Relaxed structures from a DFT study of the gas-phase reaction Al(CH3CH(CH3)O)(CH3)2 + SiH(OSiH3)3 → AlH(CH3CH(CH3)O)(CH3) + Si(CH3)(OSiH3)3; second reactant: a molecular model of a hydride, surface modeled: silica

They can include metastable forms and fragments. Learned potentials proposed many of the starting structures.

A free molecule (10 H, 3 O and 4 Si atoms, singlet), relaxed in ωB97X-D3(BJ):
17
pbc="F F F"
Si -1.291 0.33 -2.042
H -1.837 1.491 -2.786
H -1.857 -0.927 -2.588
H 0.189 0.307 -2.184
O -1.701 0.451 -0.455
Si -0.925 0.748 0.945
H -1.817 1.472 1.857
O 0.399 1.648 0.649
Si 1.988 1.364 0.334
H 2.207 -0.087 0.095
H 2.379 2.127 -0.875
H 2.808 1.8 1.49
O -0.48 -0.663 1.625
Si -0.103 -2.175 1.101
H 0.001 -2.187 -0.382
H -1.159 -3.124 1.527
H 1.198 -2.576 1.689

The products' complex (1 Al, 5 C, 23 H, 4 O and 4 Si atoms, singlet), relaxed in ωB97X-D3(BJ):
37
pbc="F F F"
Al 1.198 0.116 0.32
C 1.766 1.771 1.181
H 2.829 1.998 0.991
H 1.18 2.638 0.829
H 1.645 1.709 2.277
C -2.521 1.4 1.997
H -3.126 1.322 2.912
H -1.803 2.225 2.124
H -3.189 1.64 1.156
C 2.007 1.995 -2.606
H 2.493 2.253 -3.56
H 2.743 2.125 -1.796
H 1.178 2.697 -2.434
C 1.493 0.561 -2.636
H 0.759 0.455 -3.456
C 2.599 -0.468 -2.827
H 3.337 -0.398 -2.01
H 2.183 -1.487 -2.827
H 3.126 -0.302 -3.779
O 0.789 0.275 -1.431
Si -1.149 0.211 -1.372
H -2.609 0.035 -0.983
H -1.076 -0.849 -2.412
H -1.201 1.61 -1.873
O -0.671 -0.031 0.311
Si -1.629 -0.17 1.673
H 1.838 -1.287 0.713
O -2.625 -1.433 1.496
Si -2.968 -2.618 0.405
H -3.13 -3.887 1.157
H -1.852 -2.756 -0.562
H -4.227 -2.299 -0.308
O -0.538 -0.48 2.84
Si 0.141 -1.844 3.475
H -0.571 -2.191 4.731
H 1.565 -1.565 3.768
H 0.018 -2.97 2.515

The reactants' complex (1 Al, 5 C, 23 H, 4 O and 4 Si atoms, singlet), relaxed in ωB97X-D3(BJ):
37
pbc="F F F"
Al 1.527 0.326 -0.003
C 2.679 -0.435 1.375
H 3.619 -0.834 0.956
H 2.184 -1.263 1.912
H 2.967 0.319 2.129
C 2.054 1.857 -1.093
H 1.255 2.159 -1.792
H 2.294 2.736 -0.468
H 2.955 1.649 -1.697
C 0.95 -1.097 -3.245
H 0.11 -0.42 -3.459
H 1.872 -0.496 -3.191
H 1.049 -1.81 -4.079
C 0.717 -1.835 -1.932
H -0.215 -2.425 -2.008
C 1.862 -2.764 -1.555
H 2.004 -3.539 -2.323
H 1.661 -3.254 -0.591
H 2.805 -2.197 -1.464
O 0.513 -0.892 -0.882
Si -2.688 -0.281 3.488
H -3.878 0.418 2.945
H -2.79 -0.36 4.966
H -2.593 -1.648 2.925
O -1.316 0.568 3.142
Si -0.729 1.53 1.987
H 0.463 2.227 2.49
O -1.82 2.601 1.469
Si -2.925 2.809 0.264
H -3.176 4.266 0.15
H -2.375 2.3 -1.017
H -4.19 2.11 0.592
O -0.2 0.608 0.704
Si -1.216 -0.575 -0.144
H -2.429 -0.041 0.617
H -1.261 -1.978 0.346
H -1.737 -0.337 -1.517
